Relaxed point defects in Nb6CaZr20N27 (Fm-3m)

Each is one defect in a periodic cell, named by the atoms that it adds and removes. Nearby atoms may have rearranged, and its site needn't be the most stable one. Unless it was free, the lattice is the bulk crystal's, which may come from another functional.

One N vacancy (CaN26Nb6Zr20), relaxed in PBEsol:
53
Lattice="6.7778 0 -6.7778 -6.7778 -6.7778 0 0 6.7778 -6.7778" pbc="T T T"
Nb 0 0 -11.402
Zr 2.232 2.232 -11.324
N 4.504 2.274 -11.282
N 2.274 4.504 -11.282
Zr 4.546 4.546 -11.324
N 0 0 -9.13
N 2.274 2.274 -9.052
N 4.504 4.504 -9.052
Zr 0 -2.257 -9.035
Zr -2.257 0 -9.035
Zr 2.257 0 -9.035
Zr 4.546 2.232 -9.01
Zr 0 2.257 -9.035
Zr 2.232 4.546 -9.01
Nb 0 -4.624 -6.778
N 0 -2.352 -6.778
Zr -2.257 -2.257 -6.778
Zr 2.257 -2.257 -6.778
Nb -4.624 0 -6.778
N -2.352 0 -6.778
Ca 0 0 -6.778
N 2.352 0 -6.778
Nb 4.624 0 -6.778
N 4.541 2.237 -6.778
Zr -2.257 2.257 -6.778
Zr 2.257 2.257 -6.778
N 0 2.352 -6.778
N 2.237 4.541 -6.778
Nb 0 4.624 -6.778
N -4.504 -4.504 -4.504
Zr -2.232 -4.546 -4.546
N 0 -4.541 -4.541
N -2.274 -2.274 -4.504
Zr 0 -2.257 -4.521
Zr -4.546 -2.232 -4.546
N -4.541 0 -4.541
Zr -2.257 0 -4.521
Zr 2.257 0 -4.521
N 4.541 0 -4.541
Zr 0 2.257 -4.521
N 0 4.541 -4.541
N 0 0 -4.425
N -2.274 -4.504 -2.274
N -4.504 -2.274 -2.274
Zr -4.546 -4.546 -2.232
Zr -2.232 -2.232 -2.232
N 0 -2.237 -2.237
N -2.237 0 -2.237
Nb 0 0 -2.154
N 2.237 0 -2.237
N 0 2.237 -2.237
N -4.541 -4.541 0
N -2.237 -2.237 0
